Relaxed structures: Zn4ZrP2As2

In Zn4ZrP2As2, every As atom was replaced by Sb or Bi. Each began in the structure of Zn4ZrP2As2, and the atoms and the lattice relaxed within its symmetry.

Zn4ZrP2Sb2 (P4/mmm), held on the lattice of Zn4ZrP2As2, relaxed in PBEsol (VASP):
{"group": "P4/mmm", "cell": {"a": 3.901, "c": 11.378}, "sites": [["P", "2h", 0.5, 0.5, 0.2747], ["Sb", "1a", 0, 0, 0], ["Sb", "1b", 0, 0, 0.5], ["Zn", "4i", 0, 0.5, 0.1642], ["Zr", "1d", 0.5, 0.5, 0.5]]}
